Relaxed point defects in NaGaMg6S8 (Fm-3m)

Each is one defect in a periodic cell, named by the atoms that it adds and removes. Nearby atoms may have rearranged, and its site needn't be the most stable one. Unless it was free, the lattice is the bulk crystal's, which may come from another functional.

S in place of one Mg atom (Ga4Mg23Na4S33, charge -1, atomic moments summing to 0.7 μB), loosely relaxed in r2SCAN:
64
Lattice="0 10.4411 0 -10.4411 0 0 0 0 10.4411" pbc="T T T"
S -7.688 0.003 0.007
Na -0.016 0.013 0.013
Mg -7.887 2.628 0.048
S -7.98 5.238 0.003
Na -5.254 5.241 0
Ga -0.023 5.213 0.039
Mg -7.836 7.835 0.017
S -0.65 1.319 2.348
S -0.022 5.247 2.444
Mg -2.747 0.053 2.547
S -5.198 10.432 2.471
S -7.745 2.609 2.614
Mg -5.31 2.691 2.596
S -2.885 2.802 2.587
Mg -7.885 5.177 2.622
Mg -2.598 5.266 2.593
Mg -0.009 7.672 2.583
S -7.803 7.819 2.627
Mg -5.229 7.84 2.609
S -2.59 7.898 2.586
Mg -7.625 0.083 2.655
S -5.253 5.312 2.741
S -10.007 10.134 2.865
Mg -2.559 2.648 5.147
Na -5.148 0.026 5.216
S -2.404 0.012 5.155
Mg -7.858 2.619 5.192
S -5.223 2.772 5.242
Na -10.422 5.136 5.165
S -7.692 5.236 5.24
Ga -5.214 5.229 5.205
S -2.73 5.267 5.217
S -5.201 7.715 5.226
Mg -7.81 7.833 5.231
Mg -2.588 7.855 5.211
S -10.413 2.405 5.338
S -10.418 7.946 5.266
S -7.87 10.436 5.333
Ga -10.341 0.01 5.394
S -5.219 5.252 7.69
Mg -2.61 0.028 7.795
Mg -5.235 2.637 7.813
S -2.644 2.617 7.794
Mg -0.008 2.616 7.8
Mg -7.838 5.215 7.842
Mg -2.609 5.229 7.811
Mg -10.433 7.804 7.844
S -7.819 7.825 7.844
Mg -5.225 7.837 7.825
S -2.617 7.859 7.81
S -10.437 10.396 7.765
Mg -7.797 0.014 7.867
S -5.216 0.003 7.929
S -7.819 2.619 7.85
S -0.006 5.243 7.945
S -0.036 2.79 10.288
Ga -5.227 0.028 10.371
S -2.796 0.024 10.382
S -5.247 2.485 10.39
Mg -2.633 2.661 10.438
S -2.509 5.275 10.404
S -0.005 7.717 10.419
Mg -2.614 7.858 10.41
S -5.224 7.987 10.434

S in place of one Ga atom (Ga3Mg24Na4S33, charge +1), relaxed in r2SCAN:
64
Lattice="0 10.4411 0 -10.4411 0 0 0 0 10.4411" pbc="T T T"
Mg -2.604 2.608 0.001
S -10.44 7.687 -0.001
S 0.001 5.218 2.48
S -5.216 10.44 2.48
Mg -7.83 0 2.603
Mg -2.602 0.002 2.606
S -7.829 2.617 2.612
Mg -5.221 2.59 2.586
S -2.618 2.615 2.614
Mg -0.004 2.606 2.604
Mg -7.849 5.223 2.59
Mg -2.59 5.218 2.585
S -7.83 7.827 2.613
Mg -5.226 7.85 2.589
S -2.619 7.826 2.614
Mg -0.001 7.833 2.607
S -10.435 -0.001 2.75
S -5.221 5.217 2.794
S -7.954 0 5.217
S -2.489 0 5.22
Ga -0.002 0 5.215
S -10.439 2.489 5.217
Mg -7.851 2.59 5.218
Mg -2.589 2.591 5.218
S -5.218 2.798 5.215
Na -10.439 5.223 5.21
S -7.643 5.22 5.217
S -5.218 5.219 5.218
S -2.794 5.218 5.217
S -5.221 7.647 5.22
Mg -7.847 7.848 5.216
Mg -2.59 7.851 5.222
S -10.439 7.954 5.221
Na -5.216 10.438 5.209
S -5.221 5.222 7.642
S -10.438 -0.001 7.679
Mg -7.831 0.003 7.833
Mg -10.439 2.606 7.832
S -7.825 2.618 7.821
Mg -5.22 2.591 7.849
S -2.614 2.616 7.826
Mg -7.852 5.222 7.849
Mg -2.594 5.222 7.846
S -7.826 7.828 7.822
Mg -5.219 7.849 7.846
S -2.616 7.825 7.826
Mg -0.002 7.834 7.834
Mg -2.603 10.439 7.832
S -5.216 0.001 7.948
S -0.002 5.221 7.948
Na -10.439 -0.001 10.431
Ga -5.223 0 10.435
S -2.757 0.001 10.439
S -5.216 2.489 10.437
Mg -7.832 2.605 10.436
S -10.439 2.756 10.44
S -7.953 5.22 10.439
Na -5.22 5.222 10.433
S -2.488 5.22 10.437
Ga 0 5.221 10.435
Mg -7.834 7.834 10.44
Mg -2.606 7.833 10.438
S -5.22 7.954 10.439
S -7.688 10.439 10.439

Na in place of one S atom (Ga4Mg24Na5S31, charge +1), loosely relaxed in r2SCAN:
64
Lattice="0 10.4411 0 -10.4411 0 0 0 0 10.4411" pbc="T T T"
Ga -5.713 0.017 0.05
S -10.354 2.624 0.004
S -5.227 2.605 0.009
Mg -2.677 2.605 0.004
Mg -7.696 2.784 0.012
Ga -10.417 5.197 0.001
Na -5.134 5.222 0.018
S -2.375 5.227 0.005
Mg -7.676 7.543 0.021
S -10.343 7.826 0.002
S -5.231 7.85 0.006
Mg -2.67 7.84 0.006
S -3.115 10.439 0.001
Na -0.679 0.028 0.059
S -10.382 5.221 2.45
S -7.79 7.884 2.546
S -10.363 0.002 2.64
S -5.222 0.005 2.607
Mg -2.673 0.005 2.613
Mg -10.401 2.597 2.601
S -7.79 2.575 2.567
Mg -5.165 2.605 2.604
S -2.556 2.612 2.607
Mg -7.783 5.218 2.639
Mg -2.575 5.227 2.623
Mg -10.402 7.848 2.592
Mg -5.163 7.848 2.604
S -2.557 7.842 2.609
Mg -7.701 0.015 2.756
S -5.195 5.227 2.773
Ga -10.42 0.009 5.197
Na -5.134 0.022 5.225
S -2.38 0.001 5.222
S -10.385 2.463 5.225
Mg -7.786 2.639 5.208
Mg -2.576 2.621 5.225
S -5.196 2.778 5.228
Na -10.416 5.232 5.225
S -7.69 5.227 5.23
Ga -5.168 5.237 5.232
S -2.69 5.225 5.226
S -5.196 7.696 5.227
Mg -7.783 7.808 5.21
Mg -2.573 7.826 5.226
S -10.379 7.997 5.223
S -7.966 10.438 5.161
Mg -7.656 0.023 7.506
S -5.199 5.227 7.69
S -10.354 0.004 7.806
Mg -2.67 0.006 7.842
Mg -10.406 2.594 7.846
S -2.561 2.613 7.842
Mg -7.783 5.219 7.808
Mg -2.575 5.228 7.827
Mg -10.407 7.849 7.847
S -2.558 7.844 7.844
S -5.229 0.005 7.852
S -7.792 2.545 7.876
Mg -5.169 2.598 7.855
S -7.792 7.921 7.909
Mg -5.169 7.857 7.853
S -10.378 5.223 7.995
Na -8.747 10.268 10.174
S -7.967 5.184 10.433

Na in place of one S atom (Ga4Mg24Na5S31, charge +3), loosely relaxed in r2SCAN:
64
Lattice="0 10.4411 0 -10.4411 0 0 0 0 10.4411" pbc="T T T"
Ga -4.719 0.006 0.011
S -10.408 2.705 0.002
Mg -7.863 2.905 0.001
S -2.487 5.22 0.001
Mg -7.869 7.511 0.001
S -5.302 8.075 0.003
Na -0.02 10.43 0.008
S -5.303 0.001 2.367
S -10.432 5.222 2.439
S -7.853 2.506 2.505
S -7.857 7.952 2.484
Mg -5.23 2.626 2.624
S -2.642 2.594 2.589
Mg -0.039 2.612 2.609
Mg -7.851 5.216 2.631
Mg -2.638 5.225 2.624
Mg -5.23 7.819 2.623
Mg -0.039 7.835 2.607
S -2.639 7.854 2.587
S -10.41 0.005 2.713
Mg -2.562 0.003 2.652
S -5.275 5.224 2.741
Mg -7.864 0.008 2.903
S -7.931 0 5.208
Na -5.192 0.009 5.222
S -2.488 0.001 5.22
Ga -0.051 0.002 5.217
S -10.434 2.444 5.218
Mg -7.851 2.636 5.214
Mg -2.639 2.629 5.219
S -5.275 2.747 5.221
S -7.728 5.226 5.22
Ga -5.222 5.225 5.22
S -2.761 5.225 5.218
Na -0.024 5.224 5.22
S -5.275 7.705 5.22
Mg -7.85 7.812 5.218
Mg -2.637 7.819 5.217
S -10.431 8.002 5.22
Mg -7.869 0.009 7.509
S -10.408 -0.001 7.729
S -5.275 5.223 7.697
Mg -2.563 0.003 7.786
Mg -5.232 2.625 7.817
S -2.638 2.593 7.848
Mg -0.038 2.611 7.831
Mg -7.851 5.221 7.807
Mg -2.638 5.223 7.814
Mg -5.23 7.821 7.819
Mg -0.039 7.834 7.832
S -2.642 7.852 7.847
S -7.859 2.499 7.937
S -7.853 7.949 7.948
S -10.433 5.224 7.999
S -5.314 0.004 8.081
S -2.554 0.008 10.432
S -5.315 2.362 10.44
Mg -2.562 2.654 10.439
S -7.931 5.214 10.437
Na -5.192 5.219 10.439
Ga -0.049 5.215 10.44
S -10.408 7.725 10.439
Mg -2.564 7.788 10.438
Na -7.307 10.385 10.386

Na in place of one S atom (Ga4Mg24Na5S31, charge -1), loosely relaxed in r2SCAN:
64
Lattice="0 10.4411 0 -10.4411 0 0 0 0 10.4411" pbc="T T T"
Na -10.269 0.031 -0.001
S -5.17 2.662 0.043
Mg -2.61 2.653 0.014
S -0.058 2.736 0.005
Na -5.204 5.242 0.025
Ga -0.038 5.178 0.01
S -2.474 5.257 0.007
S -10.407 7.698 0.013
S -5.303 7.834 0.007
Mg -2.657 7.833 0.01
S -2.56 10.436 0.004
Mg -7.816 2.411 0.089
Mg -7.88 7.35 0.107
Ga -4.927 0.196 0.198
Mg -7.817 0.075 2.393
S -0.002 5.229 2.496
Mg -2.591 0.011 2.643
Mg -5.214 2.642 2.639
S -2.601 2.634 2.63
Mg -0.012 2.62 2.621
Mg -2.621 5.227 2.635
S -7.838 7.799 2.58
S -2.612 7.827 2.614
Mg -0.009 7.839 2.613
Mg -5.222 7.866 2.596
S -5.142 0.046 2.652
S -0.036 0.006 2.729
S -7.839 2.664 2.67
Mg -7.834 5.195 2.666
S -5.229 5.234 2.771
S -7.972 10.426 4.992
Na -5.205 0.021 5.229
S -2.477 0.008 5.241
Ga -0.04 0.007 5.169
S -0.012 2.494 5.23
Mg -2.626 2.632 5.226
Mg -7.837 2.664 5.198
S -5.232 2.764 5.239
Ga -5.222 5.236 5.241
S -2.723 5.241 5.247
Na -0.026 5.234 5.24
S -5.242 7.707 5.243
Mg -7.838 7.823 5.197
Mg -2.628 7.836 5.225
S -0.002 7.958 5.221
S -7.75 5.265 5.26
Mg -7.878 0.101 7.339
S -10.422 0.012 7.694
S -5.242 5.238 7.713
S -5.323 0.007 7.824
Mg -2.665 0.007 7.83
S -7.847 2.573 7.805
S -2.621 2.607 7.835
Mg -0.02 2.612 7.84
Mg -7.839 5.195 7.825
Mg -2.632 5.225 7.838
S -2.607 7.847 7.843
Mg -0.009 7.844 7.843
Mg -5.232 2.594 7.868
S -7.858 7.895 7.902
Mg -5.221 7.86 7.857
S -0.008 5.223 7.963
Na -7.195 9.836 9.818
S -7.97 4.991 10.432

Na in place of one S atom (Ga4Mg24Na5S31, charge +2, atomic moments summing to 0.4 μB), relaxed in r2SCAN:
64
Lattice="0 10.4411 0 -10.4411 0 0 0 0 10.4411" pbc="T T T"
Ga -5.306 0.012 0.02
S -5.256 2.504 0.003
S -10.364 2.645 0.005
Mg -2.631 2.629 0.002
Mg -7.743 2.809 0.014
Ga -10.428 5.198 0.005
Na -5.148 5.208 0.014
S -2.407 5.231 0.004
Mg -7.711 7.504 0.024
S -10.343 7.812 0.004
Mg -2.621 7.822 0.002
S -5.257 7.943 0.006
Na -0.543 0.031 0.067
S -10.397 5.226 2.445
S -5.254 0.005 2.505
S -7.808 7.895 2.533
Mg -2.634 0.004 2.636
Mg -10.426 2.606 2.606
S -7.81 2.564 2.56
Mg -5.19 2.621 2.619
S -2.588 2.604 2.601
Mg -7.803 5.215 2.639
Mg -2.59 5.227 2.625
Mg -10.423 7.847 2.601
Mg -5.186 7.832 2.62
S -2.583 7.849 2.602
S -10.369 0.007 2.66
Mg -7.748 0.016 2.795
S -5.213 5.228 2.759
Ga -10.431 0.007 5.207
S -7.95 0.001 5.164
Na -5.147 0.024 5.211
S -2.411 0.004 5.23
S -10.398 2.452 5.226
Mg -7.803 2.644 5.21
Mg -2.589 2.628 5.224
S -5.213 2.764 5.225
Na -10.418 5.233 5.228
S -7.691 5.233 5.229
Ga -5.18 5.234 5.229
S -2.711 5.228 5.223
S -5.213 7.706 5.226
Mg -7.802 7.812 5.213
Mg -2.586 7.824 5.224
S -10.393 8.006 5.229
Mg -7.699 0.027 7.482
S -5.215 5.228 7.7
S -10.351 0.007 7.803
Mg -2.618 0.004 7.825
Mg -10.423 2.604 7.844
Mg -5.188 2.622 7.831
S -2.585 2.605 7.847
Mg -7.801 5.219 7.808
Mg -2.587 5.226 7.82
Mg -10.423 7.849 7.847
Mg -5.185 7.835 7.833
S -2.582 7.846 7.845
S -5.258 0.009 7.944
S -7.808 2.534 7.89
S -7.804 7.931 7.925
S -10.392 5.23 8.006
Na -8.623 10.231 10.167
S -2.961 0 10.44
S -7.951 5.176 10.435

Mg in place of one S atom (Ga4Mg25Na4S31, charge +2), loosely relaxed in r2SCAN:
64
Lattice="0 10.4411 0 -10.4411 0 0 0 0 10.4411" pbc="T T T"
S -5.199 2.441 0.021
Mg -7.861 2.539 0.005
Mg -2.551 2.674 0.002
Na -5.213 5.24 0.026
Ga -0.051 5.166 0.004
S -0.011 7.658 0.013
Mg -2.576 7.796 0.011
S -5.309 8.088 0.032
Mg -8.001 7.395 0.128
Ga -4.675 0.166 0.18
Mg -7.856 0.007 2.543
S -5.197 0.018 2.454
S -0.003 5.21 2.46
S -7.832 2.583 2.583
S -2.624 2.608 2.606
Mg -0.018 2.61 2.61
Mg -7.843 5.172 2.64
Mg -2.625 5.223 2.623
S -7.855 7.823 2.571
S -2.641 7.844 2.602
Mg -0.038 7.821 2.628
Mg -2.546 0.004 2.677
Mg -5.223 2.654 2.654
Mg -5.238 7.824 2.656
S -0.006 10.435 2.731
S -5.244 5.239 2.764
S -7.931 10.426 5.062
Na -5.205 0.03 5.248
S -2.505 0 5.227
Ga -0.047 0.003 5.168
S -0.002 2.462 5.21
Mg -7.842 2.642 5.171
Mg -2.624 2.627 5.219
S -5.244 2.768 5.236
Ga -5.235 5.244 5.241
S -2.772 5.235 5.231
Na -0.034 5.222 5.221
S -7.722 5.251 5.247
S -5.256 7.725 5.245
Mg -7.848 7.826 5.192
Mg -2.632 7.828 5.228
S -0.002 7.983 5.235
Mg -8.001 0.134 7.398
S -0.011 0.011 7.663
S -5.258 5.243 7.722
Mg -2.578 0.016 7.797
S -7.853 2.579 7.817
S -2.643 2.605 7.841
Mg -0.037 2.629 7.819
Mg -5.24 2.652 7.826
Mg -7.85 5.195 7.823
Mg -2.634 5.233 7.825
Mg -5.223 7.824 7.824
Mg -0.04 7.842 7.843
S -2.653 7.866 7.86
S -0.004 5.238 7.984
S -7.847 7.975 7.978
S -5.316 0.029 8.092
Mg -7.08 9.892 9.889
S -0.006 2.724 10.432
S -7.938 5.06 10.424
S -2.51 5.23 10.44
Na -10.223 10.416 10.424
S -2.502 10.439 10.429

Mg in place of one S atom (Ga4Mg25Na4S31, charge +4), relaxed in r2SCAN:
64
Lattice="0 10.4411 0 -10.4411 0 0 0 0 10.4411" pbc="T T T"
S -2.469 0.036 0.04
S -10.416 2.724 0.007
Na -5.193 5.197 0.005
S -2.519 5.212 0.016
Ga -0.071 5.225 0.016
S -0.031 7.699 0.039
Mg -2.539 7.785 0.008
S -5.285 8.244 0.048
Mg -7.956 2.808 0.057
Mg -7.994 7.539 0.115
Ga -4.553 10.407 0.649
S -10.437 5.221 2.449
S -7.847 7.93 2.526
S -7.862 2.558 2.566
S -2.694 2.591 2.557
Mg -0.057 2.634 2.628
Mg -7.855 5.201 2.639
Mg -2.65 5.224 2.632
Mg -0.058 7.823 2.64
S -2.653 7.857 2.606
S -10.397 0.012 2.683
Mg -2.445 0.009 2.74
Mg -5.272 2.638 2.7
S -5.282 5.214 2.71
Mg -5.233 7.768 2.706
S -5.258 10.42 2.719
Mg -7.869 0.035 2.76
S -7.955 0.001 5.103
Ga -0.099 0.017 5.139
Mg -7.859 7.834 5.098
Na -5.198 0.003 5.204
S -2.474 0.008 5.207
S -0.02 2.462 5.221
Mg -2.652 2.643 5.229
Mg -7.873 2.664 5.17
S -5.284 2.798 5.23
Ga -5.247 5.219 5.247
S -2.787 5.232 5.226
Na -0.052 5.245 5.24
S -5.299 7.649 5.233
Mg -2.628 7.822 5.236
S -7.755 5.26 5.26
S -10.409 8.017 5.261
Mg -8.313 0.161 7.338
S -5.067 0.006 7.66
S -0.185 0.04 7.732
Mg -5.156 7.849 7.729
Mg -2.651 0.024 7.799
Mg -5.225 2.54 7.762
Mg -0.102 2.66 7.826
Mg -7.85 5.053 7.824
S -5.324 5.237 7.751
Mg -2.66 5.239 7.829
S -7.876 2.466 7.922
S -2.669 2.669 7.889
S -2.632 7.813 7.868
Mg -0.076 7.876 7.872
S -10.387 5.272 8.021
S -7.825 8.352 8.208
Mg -6.492 10.081 9.381
S -5.579 1.92 10.398
Mg -2.457 2.653 10.438
S -7.894 5.192 10.416
Na -10.295 10.415 10.42

Mg in place of one S atom (Ga4Mg25Na4S31, charge +3, atomic moments summing to 0.3 μB), relaxed in r2SCAN:
64
Lattice="0 10.4411 0 -10.4411 0 0 0 0 10.4411" pbc="T T T"
S -5.243 2.449 0.018
Mg -7.853 2.65 0
Mg -2.536 2.679 0.001
Na -5.203 5.244 0.024
S -2.506 5.225 0.005
Ga -0.074 5.159 0.008
S -0.053 7.688 0.019
Mg -2.593 7.802 0.016
S -5.276 8.059 0.042
Ga -4.647 0.222 0.232
Mg -8.085 7.37 0.157
S -5.238 0.019 2.461
S -7.836 2.547 2.548
S -10.433 5.212 2.451
S -7.852 7.872 2.547
S -2.629 2.604 2.602
Mg -0.03 2.611 2.612
Mg -7.843 5.163 2.643
Mg -2.628 5.221 2.632
S -2.643 7.846 2.611
Mg -0.056 7.823 2.635
Mg -7.853 0.005 2.656
Mg -2.535 0.003 2.681
Mg -5.219 2.665 2.664
Mg -5.226 7.816 2.658
S -10.43 10.435 2.714
S -5.259 5.238 2.763
S -7.925 10.425 5.076
S -2.503 0.004 5.223
Ga -0.068 0.006 5.165
S -10.432 2.453 5.211
Mg -7.843 2.646 5.165
Mg -2.626 2.635 5.218
S -5.258 2.763 5.235
Ga -5.233 5.235 5.235
S -2.774 5.239 5.234
Na -0.032 5.227 5.229
S -7.728 5.253 5.248
S -5.276 7.718 5.24
Mg -7.853 7.826 5.153
Mg -2.631 7.828 5.226
S -10.428 7.997 5.243
Na -5.199 0.024 5.252
Mg -8.068 0.163 7.379
S -0.045 0.017 7.688
S -5.276 5.241 7.718
Mg -2.591 0.019 7.8
S -2.643 2.612 7.843
Mg -0.054 2.637 7.82
Mg -5.229 2.658 7.815
Mg -7.853 5.16 7.825
Mg -2.633 5.23 7.826
Mg -5.18 7.793 7.791
Mg -0.06 7.848 7.848
S -7.854 2.56 7.862
S -2.643 7.86 7.856
S -10.43 5.247 8.001
S -7.85 8.04 8.049
S -5.29 0.045 8.06
Mg -6.88 9.659 9.669
S -2.475 0.014 10.44
S -10.429 2.707 10.434
S -7.927 5.072 10.424
Na -10.23 10.416 10.419

Mg in place of one S atom (Ga4Mg25Na4S31, charge +1, atomic moments summing to 0.6 μB), relaxed in r2SCAN:
64
Lattice="0 10.4411 0 -10.4411 0 0 0 0 10.4411" pbc="T T T"
S -2.57 0.018 0.016
S -5.163 2.638 0.041
Mg -2.545 2.683 -0.001
S -2.486 5.237 0.003
Na -5.231 5.259 0.023
S -0.036 7.67 0.008
Mg -2.663 7.823 0.009
S -5.351 7.884 0.014
Mg -7.985 7.423 0.113
Ga -4.776 0.376 0.38
S -0.001 5.21 2.462
Mg -7.821 10.435 2.516
S -5.165 0.043 2.641
S -7.825 2.576 2.575
S -2.611 2.616 2.615
Mg -0.013 2.608 2.607
Mg -7.842 5.176 2.634
Mg -2.621 5.222 2.627
S -7.854 7.823 2.591
Mg -5.235 7.83 2.607
S -2.635 7.834 2.604
Mg -0.035 7.824 2.616
Mg -2.541 0 2.681
Mg -5.214 2.682 2.679
S -0.002 10.436 2.715
S -5.243 5.24 2.776
S -7.979 10.429 5.052
S -2.48 0.004 5.232
S -10.439 2.462 5.21
Mg -7.84 2.637 5.175
Mg -2.619 2.631 5.22
S -5.243 2.773 5.238
S -7.734 5.237 5.234
Ga -5.234 5.236 5.239
S -2.756 5.239 5.236
Na -0.028 5.209 5.213
S -5.257 7.696 5.226
Mg -7.854 7.818 5.205
Mg -2.638 7.832 5.225
S -0.013 7.967 5.226
Ga -0.04 10.434 5.174
Na -5.219 0.021 5.262
Mg -7.979 0.115 7.422
S -0.033 0.01 7.675
S -5.26 5.228 7.698
Mg -2.66 0.009 7.823
S -7.854 2.592 7.823
Mg -5.239 2.608 7.83
S -2.637 2.602 7.834
Mg -0.034 2.618 7.823
Mg -7.855 5.206 7.815
Mg -2.641 5.227 7.829
Mg -5.22 7.825 7.823
Mg -0.034 7.842 7.84
S -5.359 0.012 7.885
S -7.855 7.927 7.929
S -2.642 7.857 7.853
S -0.016 5.229 7.971
Mg -6.821 9.826 9.829
Mg -7.822 2.517 10.435
S -0.002 2.711 10.434
S -7.982 5.053 10.424
Ga -0.045 5.175 10.436
Na -10.199 10.408 10.413

Ga in place of one S atom (Ga5Mg24Na4S31, charge +1), loosely relaxed in r2SCAN:
64
Lattice="0 10.4411 0 -10.4411 0 0 0 0 10.4411" pbc="T T T"
S -2.677 0.049 0.045
Mg -2.53 2.695 0.003
S -5.132 2.732 0.055
Ga -4.866 0.487 0.485
S -10.428 5.216 2.445
S -7.805 2.51 2.508
S -7.846 7.882 2.528
S -2.589 2.625 2.626
Mg 0.001 2.601 2.598
Mg -7.837 5.206 2.585
Mg -2.615 5.228 2.612
S -2.64 7.84 2.583
Mg -0.031 7.827 2.579
Mg -5.235 7.851 2.593
Mg -2.528 0.002 2.689
S -5.139 0.065 2.735
Mg -5.195 2.701 2.701
S -10.41 10.434 2.705
S -5.244 5.244 2.762
Mg -7.774 10.416 2.76
S -10.428 2.448 5.211
Mg -7.837 2.587 5.205
Mg -2.616 2.615 5.227
S -5.246 2.76 5.245
S -7.738 5.159 5.159
Ga -5.234 5.228 5.229
S -2.753 5.221 5.22
Na -0.025 5.199 5.199
S -5.262 7.68 5.198
Mg -7.871 7.763 5.164
Mg -2.65 7.82 5.21
S -0.036 7.955 5.181
S -8 10.417 5.197
S -2.46 10.436 5.243
Ga -0.032 10.42 5.204
Na -5.221 10.431 5.321
Mg -7.952 10.352 7.615
S -5.264 5.201 7.68
S -7.908 7.733 7.729
S -0.026 10.408 7.706
Mg -5.239 2.591 7.849
S -2.642 2.58 7.841
Mg -0.031 2.578 7.825
Mg -7.871 5.167 7.763
Mg -2.653 5.212 7.818
Mg -5.279 7.794 7.791
S -2.672 7.843 7.839
Mg -0.061 7.794 7.791
S -7.848 2.53 7.883
S -5.387 10.395 7.909
Mg -2.652 10.427 7.861
S -0.037 5.182 7.957
Ga -6.691 9.964 9.989
S -10.411 2.706 10.433
Mg -7.773 2.764 10.416
S -8.002 5.2 10.412
S -2.474 5.249 10.435
Ga -0.038 5.208 10.42
Na -5.24 5.312 10.434
Mg -7.961 7.618 10.35
S -0.028 7.698 10.407
S -5.37 7.901 10.405
Mg -2.657 7.864 10.428
Na -10.253 10.41 10.414

Ga in place of one S atom (Ga5Mg24Na4S31, charge +3), loosely relaxed in r2SCAN:
64
Lattice="0 10.4411 0 -10.4411 0 0 0 0 10.4411" pbc="T T T"
S -5.237 2.459 0.016
Na -5.201 5.249 0.02
S -2.502 5.229 -0.001
S -0.022 7.691 0.007
Mg -2.546 7.805 0.006
S -5.354 8.092 0.016
Mg -8.026 7.442 0.135
Ga -4.687 0.223 0.235
S -10.434 5.208 2.442
S -5.235 0.016 2.472
S -7.834 2.53 2.531
S -2.627 2.598 2.597
Mg -0.025 2.605 2.605
Mg -7.844 5.174 2.636
Mg -2.626 5.217 2.625
S -2.652 7.844 2.586
Mg -0.049 7.817 2.627
S -7.854 7.868 2.572
Mg -2.531 -0.001 2.681
Mg -5.22 2.664 2.663
Mg -5.239 7.816 2.662
S -10.422 10.428 2.711
Mg -7.841 10.429 2.694
S -5.256 5.236 2.755
S -7.929 10.428 5.112
S -10.433 2.444 5.207
Mg -7.844 2.639 5.174
Mg -2.625 2.628 5.215
S -5.256 2.756 5.234
S -7.724 5.243 5.239
Ga -5.234 5.233 5.233
S -2.776 5.235 5.232
Na -0.032 5.211 5.211
S -5.263 7.717 5.235
Mg -7.851 7.822 5.173
Mg -2.633 7.825 5.222
S -10.438 7.988 5.234
S -2.499 10.438 5.228
Ga -0.052 10.438 5.172
Na -5.198 0.023 5.261
Mg -8.021 0.139 7.443
S -0.019 0.007 7.693
S -5.265 5.235 7.717
Mg -2.544 0.008 7.806
S -2.654 2.587 7.842
Mg -0.048 2.629 7.815
Mg -5.242 2.662 7.816
Mg -7.853 5.176 7.819
Mg -2.635 5.225 7.824
Mg -5.205 7.793 7.791
Mg -0.047 7.835 7.835
S -7.855 2.579 7.859
S -2.651 7.866 7.864
S -10.44 5.236 7.989
S -7.837 7.976 7.982
S -5.365 0.017 8.094
Ga -7.003 9.77 9.77
S -2.506 0.003 10.433
S -10.421 2.706 10.427
Mg -7.841 2.691 10.426
Mg -2.534 2.678 10.439
S -7.931 5.112 10.427
Ga -0.054 5.174 10.439
Na -10.21 10.414 10.417

Ga in place of one S atom (Ga5Mg24Na4S31, charge +5), relaxed in r2SCAN:
64
Lattice="0 10.4411 0 -10.4411 0 0 0 0 10.4411" pbc="T T T"
Ga -5.034 0.015 0.014
S -7.75 0.072 0.049
Mg -2.684 2.644 0.003
S -10.369 2.692 0.049
S -2.396 5.186 0.045
Na -5.151 5.29 0.002
Ga -10.426 5.408 0.014
Mg -7.797 7.757 0.003
Mg -2.648 7.793 0.014
S -5.256 8.045 0.045
S -2.75 0.059 0.06
S -5.235 2.483 0.092
S -7.959 5.206 0.092
S -10.382 7.692 0.06
Ga -9.323 1.119 1.061
S -5.26 0.094 2.479
S -10.348 5.181 2.479
Mg -2.705 0.001 2.646
S -2.633 2.605 2.613
Mg -2.639 5.273 2.638
Mg -10.44 7.736 2.646
S -7.836 7.808 2.613
Mg -5.168 7.802 2.638
S -2.57 7.871 2.605
S -10.324 0.117 2.671
Mg -5.024 2.662 2.66
S -5.258 5.183 2.749
Mg -7.779 5.417 2.66
Mg -0.331 2.837 2.874
Mg -7.604 10.111 2.874
S -2.393 0.042 5.184
S -7.968 0.092 5.215
S -10.349 2.473 5.214
S -5.255 2.748 5.182
S -7.693 5.186 5.182
Ga -5.192 5.249 5.246
S -2.734 5.224 5.218
S -5.217 7.707 5.218
Mg -2.605 7.836 5.246
S -10.399 8.048 5.184
Na -5.161 0.008 5.286
Mg -2.643 2.64 5.281
Na -10.433 5.28 5.286
Mg -7.801 7.798 5.281
Ga -10.428 0.013 5.438
Mg -7.778 2.663 5.412
S -10.392 0.049 7.718
S -5.219 5.222 7.703
Mg -7.798 0.006 7.761
Mg -2.642 0.014 7.803
Mg -10.435 2.643 7.76
S -7.827 2.614 7.799
Mg -5.157 2.64 7.792
Mg -2.604 5.244 7.836
Mg -7.801 5.284 7.791
Mg -10.427 7.799 7.803
Mg -5.197 7.838 7.836
S -2.572 2.612 7.869
S -7.83 7.869 7.868
S -2.576 7.865 7.87
S -5.25 0.046 8.043
S -10.395 5.191 8.043
Mg -7.555 2.886 10.089
Na -0.361 10.081 10.122

Ga in place of one S atom (Ga5Mg24Na4S31, charge -1, atomic moments summing to 0.9 μB), loosely relaxed in r2SCAN:
64
Lattice="0 10.4411 0 -10.4411 0 0 0 0 10.4411" pbc="T T T"
Mg -2.624 2.628 0
Mg -7.793 2.699 0.001
Ga -7.618 10.42 0.007
S -0.002 5.216 2.468
S -5.192 0.002 2.616
Mg -10.43 2.602 2.601
S -7.828 2.633 2.631
Mg -5.21 2.581 2.581
S -2.592 2.612 2.62
Mg -7.826 5.212 2.635
Mg -2.613 5.22 2.61
Mg -10.429 7.831 2.598
S -7.826 7.786 2.643
S -2.595 7.829 2.605
Mg -5.214 7.855 2.572
Mg -2.64 10.439 2.617
Mg -7.816 10.431 2.702
S -0.006 10.437 2.747
S -5.212 5.213 2.756
S -10.436 2.463 5.216
Mg -7.821 2.628 5.218
Mg -2.61 2.609 5.222
S -5.213 2.757 5.212
Na -10.426 5.195 5.201
S -7.704 5.208 5.218
Ga -5.202 5.213 5.21
S -2.709 5.216 5.213
S -5.213 7.667 5.215
Mg -7.825 7.791 5.216
Mg -2.614 7.819 5.214
S -0.003 7.946 5.213
S -7.982 10.435 5.215
Na -5.198 10.429 5.197
S -2.449 10.432 5.212
Ga -0.026 10.425 5.21
S -5.212 5.216 7.664
Mg -7.793 10.428 7.728
S -0.011 10.432 7.683
Mg -10.432 2.595 7.834
S -7.824 2.622 7.808
Mg -5.208 2.586 7.841
S -2.595 2.609 7.825
Mg -7.82 5.211 7.798
Mg -2.611 5.211 7.82
Mg -10.431 7.83 7.829
S -7.829 7.797 7.795
Mg -5.212 7.85 7.849
S -2.593 7.814 7.822
S -5.162 10.437 7.788
Mg -2.625 10.433 7.801
S -10.436 5.213 7.952
Ga -5.229 0.034 10.403
S -5.161 2.639 10.433
S -0.011 2.736 10.438
S -7.981 5.211 10.432
Na -5.192 5.229 10.424
S -2.447 5.216 10.437
Ga -0.025 5.21 10.431
Mg -7.816 7.725 10.439
S -0.006 7.674 10.433
S -5.193 7.81 10.427
Mg -2.642 7.812 10.436
S -2.802 10.439 10.431
Na -0.032 10.421 10.431
